Relaxed structures: Im-3m V(100) on P4/mcc TaTe4(100)

5 cells of V(100) on 1 of TaTe4(100), with [012] along [010]; the film is strained by +3.1% and −1.6% in the plane and −0.5% along its normal. The learned potential PET-MAD placed the film on the substrate, for up to three pairs of terminations. DFT then relaxed up to 6 Å on each side of the interface, with the rest of the substrate held and the rest of the film rigid, and the same atoms of each slab alone.

The interface (Ta4Te16V40), relaxed in r2SCAN+rVV10:
60
Lattice="6.5517 0 0 0 6.8657 0 0 0 35.84" pbc="T T F"
Te 5.924 0.004 6.746
Te 0.626 3.436 6.749
Te 2.085 0.003 7.859
Te 4.463 3.438 7.855
Ta 6.55 1.724 8.952
Ta 6.549 5.157 8.95
Te 4.398 0.005 9.827
Te 2.152 3.44 9.824
Te 1.024 0.003 11.052
Te 5.524 3.436 11.054
Te 1.018 3.475 13.148
Te 5.468 0.011 13.24
Te 4.474 3.416 14.382
Te 2.185 6.848 14.454
Ta 0.029 1.71 15.138
Ta 6.503 5.232 15.227
Te 1.779 3.427 16.49
Te 4.31 5.647 17.233
Te 0.861 6.789 17.425
Te 5.19 2.382 17.512
V 6.463 4.579 18.698
V 3.306 3.497 18.863
V 1.084 2.102 18.959
V 5.121 0.422 19.159
V 2.572 6.155 19.223
V 5.644 2.662 20.346
V 3.043 1.355 20.419
V 4.421 5.337 20.386
V 0.487 6.776 20.439
V 1.682 4.094 20.462
V 3.709 3.362 21.831
V 6.295 4.706 21.838
V 5.026 0.617 21.875
V 1.047 2 21.89
V 2.371 6.146 21.901
V 5.648 2.677 23.346
V 4.343 5.415 23.344
V 3.016 1.322 23.372
V 1.714 4.04 23.374
V 0.384 6.796 23.39
V 4.971 0.612 24.805
V 1.04 1.986 24.805
V 3.66 3.359 24.805
V 6.281 4.732 24.805
V 2.35 6.105 24.805
V 3.005 1.298 26.322
V 5.625 2.672 26.322
V 1.694 4.045 26.322
V 4.315 5.418 26.322
V 0.384 6.791 26.322
V 4.969 0.611 27.814
V 1.038 1.984 27.814
V 3.659 3.357 27.814
V 6.279 4.73 27.814
V 2.348 6.104 27.814
V 3.002 1.296 29.137
V 5.623 2.669 29.137
V 1.692 4.042 29.137
V 4.313 5.415 29.137
V 0.382 6.789 29.137

The strained slab of Im-3m V(100) alone (V40), relaxed in r2SCAN+rVV10:
40
Lattice="6.5517 0 0 0 6.8657 0 0 0 24" pbc="T T F"
V 4.991 0.598 7.03
V 1.06 1.971 7.03
V 3.681 3.344 7.03
V 6.302 4.717 7.03
V 2.371 6.09 7.03
V 3.027 1.285 8.289
V 5.648 2.658 8.289
V 1.717 4.032 8.289
V 4.337 5.405 8.289
V 0.406 6.778 8.289
V 4.994 0.599 9.776
V 1.063 1.972 9.776
V 3.684 3.346 9.776
V 6.305 4.719 9.776
V 2.374 6.092 9.776
V 3.031 1.287 11.287
V 5.652 2.66 11.287
V 1.721 4.033 11.287
V 4.342 5.406 11.287
V 0.411 6.779 11.287
V 4.998 0.6 12.716
V 1.067 1.974 12.716
V 3.688 3.347 12.716
V 6.309 4.72 12.716
V 2.378 6.093 12.716
V 3.033 1.286 14.233
V 5.653 2.66 14.233
V 1.722 4.033 14.233
V 4.343 5.406 14.233
V 0.412 6.779 14.233
V 4.997 0.599 15.725
V 1.066 1.972 15.725
V 3.687 3.345 15.725
V 6.307 4.718 15.725
V 2.376 6.091 15.725
V 3.03 1.284 17.048
V 5.651 2.657 17.048
V 1.72 4.03 17.048
V 4.341 5.403 17.048
V 0.41 6.777 17.048
